Relaxed point defects in CaSn3O7 (P-1)

Each is one defect in a periodic cell, named by the atoms that it adds and removes. Nearby atoms may have rearranged, and its site needn't be the most stable one. Unless it was free, the lattice is the bulk crystal's, which may come from another functional.

O in place of one Sn atom (Ca8O57Sn23, charge -3, atomic moments summing to 0.9 μB), loosely relaxed in r2SCAN:
88
Lattice="3.4891 4.4626 7.697 -2.5717 10.0144 -0.0986 -7.7361 -5.5986 7.5839" pbc="T T T"
O -3.263 9.227 0.965
Sn -0.146 3.072 1.548
O -1.277 4.738 1.538
O -3.678 6.362 1.827
Sn -1.62 6.599 2.224
O -1.576 1.739 2.264
Sn -0.413 0.133 2.846
O -1.448 8.638 2.92
O -3.586 3.673 2.951
O -4.257 8.644 3.389
O 0.445 3.627 3.521
O -3.845 0.779 4.054
O -1.706 5.805 4.121
Sn -5.34 -0.598 4.563
O -4.493 5.814 4.576
O -2.329 10.816 4.561
Sn -0.798 9.311 4.75
Sn -2.962 4.299 4.794
O -3.99 -2.257 5.265
O -1.793 2.669 5.267
Sn -6.507 2.789 5.32
Sn -4.417 7.839 5.263
Sn 0.331 2.817 5.41
O 0.338 7.716 5.384
O -4.42 3.06 5.653
O -2.281 8.096 5.658
O -0.13 13.097 5.702
Sn -5.384 -3.616 5.975
Sn -3.247 1.335 6.017
O -6.881 4.656 6.02
O -2.103 -0.314 6.062
O -0.001 4.677 6.077
Sn -1.087 6.382 6.087
O -4.815 0.136 6.475
O -0.538 10.255 6.524
O -2.683 5.197 6.587
Ca -7.188 0.122 7.143
O -4.388 7.318 7.228
Ca 1.776 5.145 7.345
Ca -2.96 10.11 7.305
O 0.325 2.248 7.377
O -6.592 2.272 7.37
Ca -5.179 5.228 7.371
O 2.526 7.278 7.378
O -9.301 1.576 7.828
Ca -8.571 3.73 7.798
O -7.202 6.626 7.772
Ca -3.83 -1.283 7.927
O -2.401 1.62 7.899
O -0.11 6.641 7.879
Ca 0.483 8.792 7.909
Ca -1.857 3.865 8.276
O -4.246 3.35 8.37
O -6.296 -1.347 8.666
O -1.921 8.659 8.675
O -6.819 4.235 9.078
O -4.589 9.231 9.06
Sn -1.415 12.535 9.142
O 0.162 4.27 9.156
Sn -3.534 7.444 9.224
Sn -5.851 2.484 9.322
O -3.94 4.364 9.31
O -6.677 -4.237 9.516
O -4.559 0.727 9.529
O -2.168 5.97 9.517
O -5.147 6.355 9.636
Sn -7.139 6.073 9.813
O -2.803 11.152 9.815
Sn -2.448 1.029 9.899
O -7.253 1.081 9.91
Sn -0.227 6.136 9.91
Sn -6.014 -0.466 10.475
O -2.181 2.936 10.504
Sn -1.661 9.579 10.456
O -4.505 -1.944 10.656
O -2.966 8.148 11.148
O -5.289 2.896 11.155
O -7.275 5.229 11.685
O -2.54 0.186 11.772
O -5.376 0.163 12.32
Sn -6.392 8.736 12.366
O -3.232 5.34 12.488
Sn -5.218 2.233 12.973
O -5.225 7.179 13
O -3.142 2.53 13.307
Sn -6.629 5.789 13.625
O -5.62 4.055 13.774
O -3.506 -0.323 14.218

O in place of one Sn atom (Ca8O57Sn23, charge +1, atomic moments summing to 2.6 μB), loosely relaxed in r2SCAN:
88
Lattice="3.4891 4.4626 7.697 -2.5717 10.0144 -0.0986 -7.7361 -5.5986 7.5839" pbc="T T T"
O -3.248 9.182 0.995
O -1.243 4.78 1.491
Sn -0.181 3.077 1.561
O -3.672 6.365 1.844
Sn -1.607 6.631 2.21
O -1.573 1.751 2.335
Sn -0.432 0.113 2.869
O -3.607 3.648 2.931
O -1.454 8.642 2.936
O -4.308 8.66 3.421
O 0.477 3.62 3.511
O -3.926 0.774 4.074
O -1.699 5.794 4.078
Sn -5.257 -0.774 4.549
O -4.515 5.806 4.598
O -2.345 10.811 4.584
Sn -2.947 4.297 4.752
Sn -0.808 9.315 4.759
O -3.997 -2.289 5.328
O -1.801 2.667 5.269
Sn -6.501 2.848 5.315
Sn -4.409 7.84 5.279
Sn 0.338 2.824 5.391
O 0.341 7.712 5.388
O -4.428 3.108 5.694
O -2.304 8.099 5.673
O -0.105 13.097 5.663
Sn -5.419 -3.639 6.019
Sn -3.271 1.37 5.999
O -6.916 4.664 6
Sn -1.106 6.371 6.002
O -2.225 -0.338 6.145
O -0.009 4.686 6.096
O -4.945 0.189 6.396
O -2.688 5.195 6.546
O -0.53 10.278 6.518
Ca -5.135 5.16 7.213
Ca -2.949 10.168 7.23
Ca -7.275 0.154 7.253
Ca 1.838 5.026 7.306
O -4.41 7.28 7.264
O -6.469 2.318 7.365
O 0.284 2.302 7.382
O 2.383 7.218 7.425
O -9.26 1.568 7.79
Ca -8.598 3.729 7.828
O -7.13 6.6 7.815
Ca -3.89 -1.254 7.905
O -2.586 1.701 7.911
O -0.296 6.656 7.935
Ca 0.435 8.833 7.952
Ca -1.73 3.806 8.125
O -1.907 8.746 8.644
O -6.294 -1.376 8.655
O -4.151 3.958 8.942
O -4.642 9.207 9.05
O -6.818 4.239 9.103
Sn -3.47 7.542 9.086
O 0.198 4.285 9.164
Sn -1.411 12.52 9.158
Sn -5.793 2.522 9.271
O -2.097 5.978 9.261
O -6.732 -4.254 9.485
O -4.566 0.785 9.53
O -4.916 6.055 9.693
Sn -7.285 6.05 9.802
O -2.826 11.148 9.801
Sn -2.442 1.034 9.893
O -7.211 1.13 9.886
Sn -0.15 6.096 9.979
O -4.232 4.815 10.066
Sn -6.017 -0.466 10.449
O -2.174 2.957 10.462
Sn -1.666 9.602 10.469
O -4.422 -1.994 10.574
O -2.927 8.044 11.079
O -5.143 2.854 11.159
O -7.257 5.206 11.664
O -2.512 0.184 11.763
O -5.351 0.158 12.277
Sn -6.355 8.714 12.315
O -3.095 5.285 12.677
O -5.172 7.127 12.916
Sn -5.235 2.175 13.042
O -3.159 2.486 13.335
Sn -6.624 5.793 13.604
O -5.586 4.055 13.692
O -3.528 -0.359 14.202

Ca in place of one O atom (Ca9O55Sn24, charge +2), loosely relaxed in r2SCAN:
88
Lattice="3.4891 4.4626 7.697 -2.5717 10.0144 -0.0986 -7.7361 -5.5986 7.5839" pbc="T T T"
O -3.264 9.19 0.974
Sn -0.092 3.089 1.532
O -1.195 4.788 1.604
O -3.739 6.333 1.778
Sn -1.709 6.686 2.114
O -1.578 1.776 2.271
Sn -0.453 0.148 2.838
O -3.632 3.647 2.898
O -1.523 8.617 2.926
O -4.306 8.64 3.371
O 0.61 3.752 3.553
O -3.763 0.767 4.075
Sn 0.411 5.75 4.146
O -1.659 5.853 4.082
O -4.431 5.791 4.537
O -2.329 10.795 4.574
Sn -5.067 -0.731 4.682
Sn -2.943 4.272 4.715
Sn -0.792 9.274 4.697
Sn -4.368 7.794 5.217
O -3.912 -2.349 5.313
Sn -6.473 2.736 5.308
O -1.716 2.729 5.3
O 0.26 7.551 5.284
Sn 0.422 2.761 5.379
O -4.378 3.054 5.657
O -2.32 8.131 5.665
O -0.116 13.035 5.703
O 0.019 4.856 5.945
Sn -5.39 -3.707 6.005
Sn -3.176 1.354 6.033
O -6.883 4.59 5.983
O -2.127 -0.385 6.07
Sn -1.338 6.537 6.428
O -4.802 0.208 6.46
O -2.703 5.128 6.55
O -0.515 10.141 6.504
Ca -2.848 10.159 7.132
Ca -7.191 0.066 7.236
Ca -5.096 5.091 7.224
O -4.331 7.246 7.242
O -6.529 2.21 7.302
Ca 1.882 5.111 7.327
O 0.323 2.335 7.35
O 2.494 7.269 7.371
Ca -3.727 -1.395 7.587
Ca -8.565 3.679 7.733
O -9.3 1.538 7.768
O -7.044 6.498 7.785
O -2.234 1.51 7.859
O -0.195 6.712 8.005
Ca 0.601 8.804 7.961
Ca -1.775 3.687 8.063
O -6.236 -1.562 8.426
O -4.11 3.686 8.665
O -2.119 8.676 8.662
O -6.866 4.101 9.113
O 0.12 4.279 9.113
Sn -1.432 12.542 9.132
Sn -5.707 2.474 9.179
Sn -3.689 7.522 9.222
O -4.378 1.002 9.347
O -5.093 9.017 9.324
O -6.695 -4.25 9.539
O -2.357 5.831 9.508
Sn -7.155 5.935 9.785
O -2.862 11.149 9.805
Sn -2.413 1.038 9.87
O -7.218 1.119 9.941
O -5.029 6.116 9.885
Sn -0.262 6.08 9.948
Ca -5.177 -0.803 10.069
Sn -1.702 9.563 10.444
Sn -3.809 4.564 10.452
O -2.232 3.093 10.553
O -5.102 3.098 11.131
O -2.967 8.081 11.133
O -7.236 5.135 11.68
O -2.482 0.291 11.763
O -5.368 0.34 12.203
Sn -6.226 8.565 12.227
O -3.116 5.217 12.254
Sn -5.04 2.245 12.989
O -5.112 7.013 13.032
O -3.027 2.52 13.329
Sn -6.635 5.736 13.603
O -5.587 4.01 13.747
O -3.526 -0.421 14.105

Ca in place of one O atom (Ca9O55Sn24, charge +4), loosely relaxed in r2SCAN:
88
Lattice="3.4891 4.4626 7.697 -2.5717 10.0144 -0.0986 -7.7361 -5.5986 7.5839" pbc="T T T"
O -3.425 9.083 0.93
O -1.205 4.802 1.407
Sn -0.179 3.055 1.494
O -3.697 6.442 1.667
O -1.612 1.648 2.146
Sn -1.516 6.617 2.238
Sn -2.932 10.137 2.723
O -3.571 3.638 2.866
O -1.47 8.624 2.886
O 0.425 3.613 3.436
O -4.25 8.729 3.484
O -3.905 0.801 4.078
O -1.602 5.766 4.064
O -4.407 5.854 4.463
O -2.332 10.785 4.627
Sn -2.923 4.3 4.703
Sn -0.749 9.306 4.709
Sn -5.118 -0.728 4.759
O -3.941 -2.323 5.301
O -1.777 2.673 5.316
Sn -6.458 2.841 5.269
Sn 0.342 2.806 5.283
O 0.468 7.693 5.268
Sn -4.324 7.801 5.32
O -4.39 3.097 5.655
O -2.19 8.124 5.688
O -0.148 13.109 5.686
O -6.809 4.703 5.948
Sn -5.373 -3.668 5.975
Sn -3.236 1.363 6.032
Sn -1.018 6.371 6.003
O -2.231 -0.384 6.111
O -0.034 4.566 6.161
O 0.154 10.126 6.372
O -4.865 0.217 6.528
O -2.693 5.282 6.454
O -6.542 2.24 7.242
Ca -7.161 0.086 7.28
Ca -5.068 5.11 7.25
O -4.389 7.27 7.293
O 2.414 7.448 7.272
Ca -3.092 10.075 7.3
Sn 0.116 11.889 7.306
O 0.646 2.049 7.435
Ca 1.741 5.185 7.384
Ca -8.442 3.741 7.658
O -7.113 6.593 7.748
O -9.214 1.562 7.781
Ca -3.826 -1.295 7.881
O -2.315 1.613 7.907
Ca -1.777 3.81 7.858
O -0.227 6.542 7.9
Ca 0.402 8.647 8.051
O -6.258 -1.43 8.613
O -4.092 3.586 8.677
O -1.952 8.67 8.653
O -6.743 4.212 8.997
Sn -5.75 2.497 9.135
O -4.646 9.221 9.089
O -0.039 4.218 9.173
Sn -3.595 7.503 9.184
O -6.756 -4.278 9.368
O -2.36 5.809 9.488
O -4.553 0.839 9.58
Sn 0.924 2.581 9.577
Sn -7.228 6.06 9.675
O -7.142 1.12 9.82
Sn -2.48 1.047 9.895
Sn -0.299 6.078 9.916
O -5.009 6.133 9.959
O -2.913 11.138 9.976
Sn -5.99 -0.518 10.385
Sn -3.724 4.551 10.382
Sn -1.665 9.561 10.435
O -4.463 -1.979 10.582
O -2.29 3.053 10.64
O -2.9 8.069 11.086
O -5.168 3.24 11.308
O -7.479 5.238 11.446
O -2.654 0.284 11.771
O -5.419 0.042 12.251
O -3.283 5.213 12.316
Sn -6.345 8.653 12.311
Ca -5.703 5.22 12.632
Sn -5.073 1.912 12.864
O -5.062 7.27 12.952
O -3.136 2.54 13.375
O -3.565 -0.306 14.165

Ca in place of one O atom (Ca9O55Sn24, charge +3, atomic moments summing to 0.7 μB), relaxed in r2SCAN:
88
Lattice="3.4891 4.4626 7.697 -2.5717 10.0144 -0.0986 -7.7361 -5.5986 7.5839" pbc="T T T"
O -3.276 9.196 0.965
Sn -0.094 3.093 1.52
O -1.201 4.784 1.601
O -3.751 6.335 1.778
Sn -1.718 6.678 2.105
O -1.57 1.768 2.232
Sn -0.458 0.145 2.834
O -3.635 3.646 2.893
O -1.525 8.617 2.908
O -4.311 8.643 3.37
O 0.636 3.739 3.539
O -3.768 0.777 4.065
Sn 0.438 5.739 4.115
O -1.642 5.846 4.07
O -4.431 5.792 4.545
O -2.317 10.801 4.558
Sn -5.073 -0.714 4.68
Sn -2.931 4.274 4.704
Sn -0.785 9.265 4.675
Sn -4.359 7.8 5.217
O -3.908 -2.329 5.342
O -1.711 2.727 5.292
Sn -6.476 2.754 5.308
O 0.282 7.546 5.251
Sn 0.416 2.77 5.369
O -0.087 13.075 5.626
O -4.374 3.068 5.655
O -2.305 8.127 5.655
O 0.038 4.86 5.922
Sn -3.166 1.364 6.018
O -6.909 4.613 6.021
Sn -5.358 -3.645 6.085
O -2.107 -0.371 6.055
Sn -1.318 6.525 6.4
O -4.795 0.225 6.451
O -2.689 5.125 6.541
O -0.498 10.158 6.46
Ca -2.825 10.161 7.119
Ca -7.192 0.04 7.227
Ca -5.046 5.084 7.181
O -6.538 2.18 7.271
O 0.353 2.341 7.336
O -4.322 7.262 7.253
Ca 1.794 5.164 7.407
O 2.469 7.307 7.361
Ca -3.673 -1.321 7.589
O -9.329 1.511 7.748
Ca -8.6 3.628 7.739
O -6.974 6.544 7.848
O -2.24 1.477 7.873
Ca 0.601 8.819 7.938
O -0.207 6.718 8
Ca -1.792 3.671 8.065
O -6.224 -1.579 8.422
O -4.126 3.669 8.664
O -2.149 8.681 8.674
Sn -5.688 2.405 9.145
O -6.886 3.983 9.078
O 0.1 4.282 9.111
Sn -1.44 12.546 9.137
Sn -3.705 7.51 9.238
O -4.383 0.921 9.361
O -5.146 8.972 9.424
O -6.669 -4.251 9.542
O -2.4 5.823 9.513
Sn -7.159 5.778 9.713
O -2.876 11.153 9.825
Sn -2.414 1.028 9.894
O -7.223 1.108 9.924
O -5.089 6.114 9.926
Sn -0.29 6.09 9.941
Ca -5.104 -0.935 10.076
Sn -1.704 9.566 10.443
Sn -3.841 4.545 10.458
O -2.252 3.083 10.564
O -5.112 3.052 11.112
O -2.97 8.087 11.145
O -7.247 5.168 11.636
O -2.492 0.323 11.827
O -5.329 0.3 12.207
O -3.136 5.226 12.248
Sn -6.225 8.73 12.412
Sn -5.041 2.244 12.983
O -5.138 7.081 13.014
O -3.029 2.542 13.343
Sn -6.622 5.75 13.564
O -5.575 4.034 13.691
O -3.515 -0.309 14.253

Ca in place of one Sn atom (Ca9O56Sn23, charge -2), loosely relaxed in r2SCAN:
88
Lattice="3.4891 4.4626 7.697 -2.5717 10.0144 -0.0986 -7.7361 -5.5986 7.5839" pbc="T T T"
O -3.324 9.192 0.957
O -1.239 4.778 1.524
Sn -0.175 3.053 1.568
O -3.698 6.347 1.837
Sn -1.603 6.641 2.221
O -1.681 1.751 2.307
Sn -0.475 0.132 2.841
O -3.644 3.639 2.932
O -1.5 8.639 2.945
O -4.299 8.641 3.399
O 0.484 3.622 3.521
O -3.853 0.786 4.08
O -1.69 5.795 4.091
O -4.506 5.806 4.564
O -2.356 10.827 4.57
Sn -5.127 -0.717 4.698
Sn -2.986 4.304 4.757
Sn -0.813 9.329 4.773
O -3.934 -2.311 5.176
O -1.799 2.713 5.341
Sn -6.547 2.781 5.269
Sn -4.387 7.822 5.273
Sn 0.364 2.816 5.389
O 0.357 7.727 5.367
O -4.44 3.058 5.66
O -2.291 8.092 5.673
O -0.125 13.116 5.678
O -6.907 4.622 5.948
Sn -5.384 -3.636 5.964
Sn -3.243 1.357 6.035
Sn -1.073 6.385 6.041
O -2.148 -0.334 6.075
O -0.002 4.669 6.103
O -4.832 0.155 6.508
O -2.693 5.241 6.527
O -0.57 10.234 6.609
O -6.559 2.187 7.22
O -4.42 7.286 7.249
Ca -7.244 0.068 7.262
Ca 1.813 5.147 7.33
Ca -2.953 10.124 7.262
O 0.285 2.27 7.366
Ca -5.247 5.166 7.363
O 2.487 7.297 7.386
O -7.162 6.631 7.637
O -9.284 1.608 7.829
O -2.397 1.608 7.899
Ca -8.588 3.799 7.864
Ca -1.723 3.765 7.946
O -0.22 6.619 7.91
Ca -3.895 -1.299 7.995
Ca 0.475 8.764 7.954
O -4.092 3.645 8.64
O -6.283 -1.38 8.704
O -1.94 8.653 8.667
O -6.767 4.153 9.04
O -4.61 9.243 9.049
Sn -5.744 2.497 9.121
Sn -3.556 7.503 9.133
Sn -1.428 12.514 9.137
O 0.08 4.214 9.188
O -6.896 -4.304 9.392
O -4.549 0.821 9.488
O -2.318 5.788 9.511
O -4.922 6.184 9.792
O -2.858 11.175 9.822
O -7.19 1.146 9.862
Sn -2.464 1.059 9.88
Ca -7.27 6.146 9.862
Sn -0.281 6.071 9.903
Sn -3.865 4.583 10.421
Sn -6.003 -0.417 10.479
Sn -1.691 9.59 10.453
O -4.404 -1.691 10.632
O -2.301 3.075 10.574
O -5.093 3.067 11.106
O -2.954 8.085 11.093
O -2.51 0.261 11.751
O -7.222 5.107 11.82
O -3.173 5.24 12.241
O -5.37 0.286 12.311
Sn -6.355 8.753 12.343
O -5.215 7.123 12.922
Sn -5.21 2.268 12.98
O -3.115 2.546 13.331
Sn -6.661 5.785 13.658
O -5.572 4.072 13.783
O -3.523 -0.337 14.185

Ca in place of one Sn atom (Ca9O56Sn23, charge -1, atomic moments summing to 0.9 μB), loosely relaxed in r2SCAN:
88
Lattice="3.4891 4.4626 7.697 -2.5717 10.0144 -0.0986 -7.7361 -5.5986 7.5839" pbc="T T T"
O -3.329 9.199 0.955
O -1.227 4.79 1.51
Sn -0.189 3.049 1.562
O -3.691 6.351 1.823
Sn -1.601 6.647 2.213
O -1.688 1.754 2.312
Sn -0.494 0.138 2.849
O -3.642 3.64 2.924
O -1.494 8.644 2.922
O -4.301 8.64 3.397
O 0.48 3.595 3.518
O -3.866 0.793 4.092
O -1.685 5.8 4.082
O -4.512 5.809 4.56
O -2.354 10.822 4.567
Sn -5.134 -0.703 4.726
Sn -2.978 4.309 4.743
Sn -0.819 9.316 4.763
O -3.942 -2.294 5.202
Sn -6.543 2.809 5.248
O -1.804 2.713 5.338
Sn -4.394 7.829 5.269
Sn 0.359 2.807 5.394
O 0.357 7.723 5.361
O -4.45 3.074 5.652
O -2.294 8.093 5.662
O -0.115 13.098 5.656
Sn -5.382 -3.632 5.973
Sn -3.245 1.374 6.041
O -6.923 4.612 5.982
Sn -1.076 6.384 6.039
O -2.174 -0.331 6.08
O -0.009 4.664 6.092
O -4.866 0.212 6.536
O -2.7 5.239 6.52
O -0.561 10.239 6.583
O -4.413 7.29 7.243
Ca -2.957 10.12 7.25
Ca -7.273 0.091 7.298
O -6.484 2.255 7.287
Ca 1.788 5.15 7.33
Ca -5.189 5.162 7.311
O 0.285 2.267 7.366
O 2.47 7.296 7.39
O -7.134 6.612 7.642
O -9.262 1.609 7.809
O -2.401 1.616 7.911
Ca -8.73 3.816 7.88
Ca -1.714 3.769 7.939
O -0.228 6.612 7.909
Ca -3.894 -1.283 7.993
Ca 0.466 8.763 7.951
O -6.283 -1.391 8.708
O -4.107 3.649 8.657
O -1.94 8.653 8.658
O -6.806 4.047 9.007
O -4.603 9.239 9.045
Sn -3.557 7.5 9.124
Sn -1.427 12.513 9.132
Sn -5.648 2.426 9.19
O 0.08 4.212 9.193
O -6.902 -4.312 9.384
O -4.505 0.772 9.522
O -2.319 5.791 9.517
Ca -7.287 6.182 9.844
O -4.935 6.161 9.772
O -2.849 11.179 9.832
O -7.16 1.139 9.859
Sn -2.421 1.055 9.893
Sn -0.282 6.069 9.906
Sn -3.838 4.602 10.431
Sn -1.68 9.59 10.44
Sn -6.015 -0.449 10.498
O -4.398 -1.701 10.63
O -2.307 3.082 10.599
O -5.1 3.091 11.11
O -2.962 8.099 11.081
O -2.493 0.255 11.764
O -7.207 5.066 11.763
O -5.369 0.286 12.308
O -3.18 5.266 12.267
Sn -6.35 8.755 12.342
O -5.205 7.124 12.924
Sn -5.213 2.26 12.989
O -3.12 2.552 13.344
Sn -6.656 5.768 13.623
O -5.563 4.071 13.776
O -3.54 -0.317 14.178

Sn in place of one O atom (Ca8O55Sn25, charge +2), loosely relaxed in r2SCAN:
88
Lattice="3.4891 4.4626 7.697 -2.5717 10.0144 -0.0986 -7.7361 -5.5986 7.5839" pbc="T T T"
O -3.259 9.17 0.977
O -1.182 4.831 1.509
Sn -0.138 3.105 1.575
O -3.735 6.287 1.833
Sn -1.661 6.674 2.178
O -1.596 1.769 2.287
Sn -0.471 0.107 2.846
O -3.718 3.592 2.938
O -1.525 8.638 2.979
O -4.331 8.629 3.36
O 0.562 3.603 3.54
O -1.704 5.739 4.043
O -3.794 0.76 4.138
O -4.558 5.756 4.539
O -2.443 10.814 4.588
Sn -5.124 -0.71 4.761
Sn -3.043 4.333 4.765
Sn -0.893 9.362 4.808
Sn -4.412 7.821 5.184
O -3.967 -2.312 5.293
Sn -6.504 2.751 5.361
O -1.826 2.791 5.395
Sn 0.345 2.784 5.4
O 0.366 7.855 5.366
O -4.446 3.1 5.711
O -2.295 8.026 5.701
Sn -0.9 6.352 5.818
O -0.178 13.095 5.762
Sn -5.435 -3.667 5.976
O -7.001 4.585 6.004
O -2.202 -0.365 6.104
Sn -3.239 1.379 6.068
O 0.059 4.655 6.12
O -4.879 0.25 6.534
O -2.61 5.356 6.606
O -0.573 10.281 6.589
O -4.456 7.254 7.118
Ca -7.241 0.114 7.343
O -6.596 2.267 7.33
Ca -5.295 5.112 7.314
Ca -3.024 10.157 7.281
O 0.249 2.266 7.377
O 2.418 7.341 7.443
Ca 1.801 5.156 7.45
O -7.21 6.576 7.706
Ca -3.849 -1.328 7.778
O -9.305 1.632 7.785
Ca -8.613 3.779 7.826
O -2.399 1.566 7.933
Ca -1.604 3.708 7.916
O -0.549 6.696 7.881
Ca 0.453 8.807 7.976
Sn -2.77 6.883 8.159
O -4.104 3.635 8.639
O -2.058 8.67 8.635
O -6.168 -1.372 8.797
O -6.798 4.278 9.085
O 0.228 4.251 9.126
Sn -1.4 12.463 9.111
Sn -5.759 2.563 9.206
O -4.855 9.184 9.211
O -4.479 6.201 9.447
O -6.779 -4.277 9.463
O -4.586 0.867 9.599
O -2.097 5.56 9.55
Sn -7.337 6.079 9.794
O -2.894 11.125 9.789
Sn -2.501 1.112 9.915
O -7.237 1.226 9.886
Sn -0.164 6.025 9.995
Sn -3.731 4.545 10.407
Sn -1.815 9.501 10.443
Sn -6.067 -0.308 10.523
O -2.254 3.06 10.627
Sn -5.085 7.755 10.579
O -5.099 3.185 11.124
O -3.098 8.027 11.158
O -7.349 5.18 11.722
O -2.539 0.29 11.776
O -3.134 5.256 12.234
O -5.598 0.479 12.414
Sn -4.173 -1.055 12.479
O -5.193 7.081 12.709
Sn -5.202 2.39 13.025
O -3.124 2.559 13.405
Sn -6.681 5.82 13.614
O -5.546 4.179 13.769
O -3.609 -0.317 14.224

Sn in place of one O atom (Ca8O55Sn25, charge +4), relaxed in r2SCAN:
88
Lattice="3.4891 4.4626 7.697 -2.5717 10.0144 -0.0986 -7.7361 -5.5986 7.5839" pbc="T T T"
O -3.465 9.119 0.972
O -1.2 4.813 1.433
Sn -0.164 3.059 1.537
O -3.731 6.476 1.704
O -1.602 1.665 2.177
Sn -1.509 6.627 2.262
Sn -2.942 10.153 2.743
O -3.572 3.654 2.879
O -1.467 8.652 2.913
O 0.413 3.652 3.476
O -4.252 8.739 3.511
O -3.887 0.792 4.081
O -1.628 5.796 4.09
O -4.441 5.836 4.494
O -2.278 10.828 4.61
Sn -5.117 -0.746 4.736
Sn -2.932 4.305 4.721
Sn -0.788 9.322 4.741
O -3.943 -2.345 5.295
O -1.781 2.68 5.335
Sn -6.459 2.787 5.255
Sn 0.319 2.841 5.318
O 0.438 7.747 5.325
Sn -4.342 7.798 5.337
O -4.403 3.083 5.648
O -2.221 8.132 5.702
O -0.182 13.133 5.72
Sn -5.391 -3.693 5.974
Sn -3.243 1.354 6.044
O -6.898 4.612 5.964
Sn -1.048 6.392 6.04
O -2.218 -0.377 6.118
O -0.044 4.609 6.173
O -0.05 10.187 6.446
O -4.876 0.2 6.506
O -2.707 5.278 6.474
O -6.573 2.206 7.234
Ca -5.099 5.106 7.218
Ca -7.154 0.032 7.307
O -4.405 7.26 7.289
O 2.455 7.422 7.319
Ca -3.085 10.096 7.324
Ca 1.743 5.216 7.38
Sn 0.057 11.944 7.372
O 0.585 2.117 7.476
Ca -8.43 3.734 7.714
O -7.124 6.562 7.747
O -9.271 1.599 7.831
Ca -3.85 -1.303 7.888
O -2.33 1.599 7.914
Ca -1.776 3.79 7.864
O -0.218 6.577 7.917
Ca 0.421 8.673 8.06
O -4.092 3.587 8.604
O -6.243 -1.445 8.661
O -1.947 8.673 8.661
O -6.743 4.194 9.028
Sn -5.727 2.473 9.115
O -4.65 9.209 9.075
O -0.056 4.248 9.19
Sn -3.587 7.501 9.164
O -6.705 -4.27 9.462
O -4.547 0.777 9.52
O -2.358 5.81 9.467
Sn 0.865 2.607 9.635
Sn -7.168 6.046 9.706
O -7.142 1.13 9.836
Sn -2.499 1.021 9.906
O -5 6.132 9.875
Sn -0.311 6.1 9.928
O -2.936 11.127 9.986
Sn -3.741 4.539 10.324
Sn -5.986 -0.494 10.424
Sn -1.682 9.561 10.447
O -4.487 -2.009 10.627
O -2.289 3.039 10.61
O -5.122 3.131 11.134
O -2.909 8.053 11.087
O -7.249 5.179 11.55
O -2.604 0.197 11.771
O -3.24 5.215 12.229
O -5.377 0.125 12.266
Sn -6.368 8.636 12.338
Sn -5.692 5.074 12.848
Sn -5.122 2.049 12.895
O -5.144 7.071 12.857
O -3.116 2.506 13.352
O -3.547 -0.387 14.195

Sn in place of one O atom (Ca8O55Sn25, charge +6), loosely relaxed in r2SCAN:
88
Lattice="3.4891 4.4626 7.697 -2.5717 10.0144 -0.0986 -7.7361 -5.5986 7.5839" pbc="T T T"
O -3.41 9.089 0.938
O -1.226 4.82 1.44
Sn -0.208 3.074 1.544
O -3.679 6.423 1.658
O -1.609 1.634 2.194
Sn -1.519 6.636 2.287
Sn -2.932 10.126 2.753
O -3.571 3.625 2.875
O -1.438 8.658 2.931
O 0.433 3.625 3.463
O -4.237 8.702 3.486
O -4.008 0.813 4.076
O -1.596 5.787 4.103
O -4.42 5.832 4.489
Sn -2.9 4.288 4.695
Sn -0.706 9.298 4.73
O -2.253 10.772 4.65
Sn -5.108 -0.778 4.779
O -3.938 -2.364 5.287
O -1.768 2.649 5.327
Sn -6.427 2.81 5.256
Sn 0.358 2.8 5.304
O 0.458 7.704 5.334
Sn -4.317 7.789 5.326
O -4.389 3.096 5.666
O -2.157 8.155 5.745
O -0.144 13.135 5.68
Sn -5.386 -3.696 5.937
Sn -3.251 1.351 6.019
O -6.899 4.617 5.961
O -2.258 -0.402 6.098
Sn -1.03 6.361 6.051
O -0.036 4.549 6.199
O 0.692 10.224 6.18
O -4.91 0.225 6.509
O -2.7 5.263 6.46
Ca -5.058 5.094 7.145
O -6.598 2.199 7.193
Ca -7.301 0.043 7.257
O -4.394 7.244 7.318
O 2.417 7.458 7.32
Ca -3.127 10.065 7.318
Sn 0.23 11.915 7.284
O -1.815 11.964 7.292
Ca 1.75 5.192 7.407
Ca -8.452 3.784 7.697
O -7.099 6.594 7.687
Ca -1.752 3.769 7.815
Ca -3.854 -1.277 7.864
O -9.164 1.639 7.904
O -2.332 1.589 7.905
O -0.206 6.56 7.925
Ca 0.416 8.684 8.017
O -6.283 -1.417 8.618
O -4.12 3.575 8.637
O -1.945 8.67 8.654
Sn -5.786 2.472 9.011
O -6.726 4.231 9.017
O -4.674 9.189 9.083
O -0.051 4.179 9.184
Sn -3.582 7.509 9.185
O -6.772 -4.272 9.369
O -2.378 5.808 9.465
O -4.563 0.903 9.621
Sn 0.958 2.552 9.555
Sn -7.304 6.109 9.583
O -7.145 1.164 9.849
Sn -2.475 1.017 9.89
Sn -0.285 6.061 9.912
O -2.911 11.123 9.942
O -5.05 6.085 10.177
Sn -3.654 4.493 10.317
Sn -6.016 -0.48 10.379
Sn -1.651 9.555 10.436
O -4.477 -1.966 10.566
O -2.311 3.016 10.67
O -2.913 8.053 11.089
O -7.472 5.323 11.413
O -5.22 3.463 11.497
O -2.615 0.22 11.75
O -5.426 0.106 12.24
Sn -5.675 5.383 12.231
O -3.453 5.242 12.33
Sn -6.407 8.701 12.304
Sn -5.117 1.963 12.925
O -5.185 7.161 12.954
O -3.145 2.508 13.355
O -3.572 -0.323 14.159
